Relaxed structures: Zn0.1875Cd0.8125Se/Hg0.125Cd0.8125Mg0.0625S0.4375Se0.5625 on InP(001)

Each layer is strained to the substrate's lattice, and an alloy is one quasirandom cell.

Bulk Hg0.125Cd0.8125Mg0.0625S0.4375Se0.5625, strained in its (001) plane (13 Cd, 2 Hg, 1 Mg, 7 S and 9 Se atoms), relaxed in r2SCAN+rVV10:
32
Lattice="8.3226 0 0 0 8.3226 0 0 0 12.3185" pbc="T T T"
Cd 0.001 0.07 0.678
Hg 4.173 0.054 0.673
Cd 0.06 4.099 0.762
Cd 4.104 4.092 0.762
Se 2.077 0.007 2.296
Se 6.256 0.032 2.308
S 2.089 4.133 2.292
Se 6.235 4.132 2.302
Cd 2.099 6.166 3.803
Hg 2.14 2.126 3.889
Cd 6.226 6.243 3.873
Cd 6.154 2.082 3.952
Se 8.319 2.106 5.441
Se 0.025 6.222 5.428
S 4.144 2.045 5.496
Se 4.137 6.27 5.477
Mg 4.086 0.063 6.929
Cd 0.061 0.003 7.005
Cd 4.16 4.105 6.991
Cd 0 4.164 7.066
S 2.155 0.044 8.44
Se 6.172 0.042 8.438
S 2.097 4.131 8.486
S 6.225 4.126 8.484
Cd 6.24 6.2 9.932
Cd 2.092 6.262 9.861
Cd 2.086 2.075 9.991
Cd 6.245 2.13 10.061
S 0.025 2.107 11.49
S 4.143 2.119 11.488
Se 0.027 6.225 11.501
Se 4.141 6.197 11.501

A superlattice of the two layers (39 Cd, 4 Hg, 1 Mg, 9 S, 39 Se and 4 Zn atoms), relaxed in r2SCAN:
96
Lattice="8.3226 0 0 0 8.3226 0 0 0 37.1267" pbc="T T T"
Cd 4.154 0.038 0.816
Cd 4.161 4.126 0.826
Cd 0.002 4.173 0.81
Zn 0.018 8.31 0.822
Se 1.964 0.001 2.293
Se 6.367 -0.001 2.27
Se 2.069 4.156 2.407
Se 6.255 4.156 2.404
Cd 6.332 2.039 3.942
Cd 2.002 6.273 3.943
Cd 6.321 6.278 3.936
Cd 1.993 2.047 3.951
Se 4.164 2.068 5.416
Se 4.163 6.252 5.42
Se 8.32 2.077 5.673
Se 8.32 6.244 5.66
Cd 4.161 0 7.007
Cd 4.161 4.159 7
Zn 8.32 4.164 7.007
Zn 8.321 8.319 7
Se 1.965 0 8.44
Se 6.355 0 8.441
Se 1.962 4.16 8.465
Se 6.358 4.16 8.466
Cd 2.007 2.065 10.056
Cd 6.311 2.065 10.056
Cd 2.008 6.257 10.054
Cd 6.311 6.256 10.053
Se 4.16 2.077 11.557
Se 4.16 6.245 11.553
Se 8.32 6.355 11.746
Se 8.32 1.963 11.751
Cd 4.159 4.163 13.147
Cd 0 4.161 13.185
Cd 4.164 8.32 13.167
Zn 8.315 8.318 13.206
Se 1.976 8.314 14.644
Se 6.342 8.314 14.662
Se 2.092 4.169 14.754
Se 6.229 4.168 14.752
Cd 2.05 2.045 16.284
Cd 6.271 2.056 16.296
Cd 2.047 6.277 16.312
Cd 6.274 6.265 16.322
Se 0.005 2.098 17.927
Se 4.155 2.098 17.852
Se 4.156 6.221 17.869
Se 0.005 6.226 17.957
Hg 4.175 0.008 19.455
Cd 8.321 0.016 19.511
Cd 4.112 4.152 19.5
Cd 0.048 4.145 19.582
Se 6.24 0.013 21.105
Se 6.21 4.149 21.085
S 2.112 4.152 21.055
Se 2.094 8.31 21.086
Hg 2.146 2.13 22.635
Cd 2.111 6.158 22.595
Cd 6.144 2.084 22.709
Cd 6.216 6.239 22.674
Se 8.32 2.107 24.178
Se 0.028 6.22 24.196
S 4.14 2.048 24.254
Se 4.134 6.283 24.269
Cd 0.059 0.012 25.747
Mg 4.08 0.081 25.69
Cd 4.161 4.102 25.743
Cd 0.001 4.153 25.81
S 2.151 0.047 27.18
Se 6.167 0.046 27.174
S 2.096 4.128 27.221
S 6.227 4.124 27.219
Cd 2.096 6.26 28.585
Cd 2.092 2.077 28.718
Cd 6.235 6.2 28.655
Cd 6.24 2.132 28.789
S 0.027 2.11 30.195
S 4.143 2.136 30.215
Se 0.027 6.222 30.207
Se 4.141 6.183 30.225
Cd 0.004 0.071 31.683
Hg 4.175 0.054 31.681
Cd 0.069 4.097 31.776
Cd 4.101 4.094 31.827
Se 2.076 0.018 33.289
Se 6.261 0.04 33.297
S 2.067 4.129 33.338
Se 6.263 4.125 33.328
Cd 2.057 6.194 34.802
Hg 2.109 2.102 34.916
Cd 6.27 6.258 34.856
Cd 6.193 2.067 34.961
S 4.157 2.09 36.449
Se 4.148 6.234 36.392
Se 8.316 1.967 36.514
Se 0.02 6.353 36.472
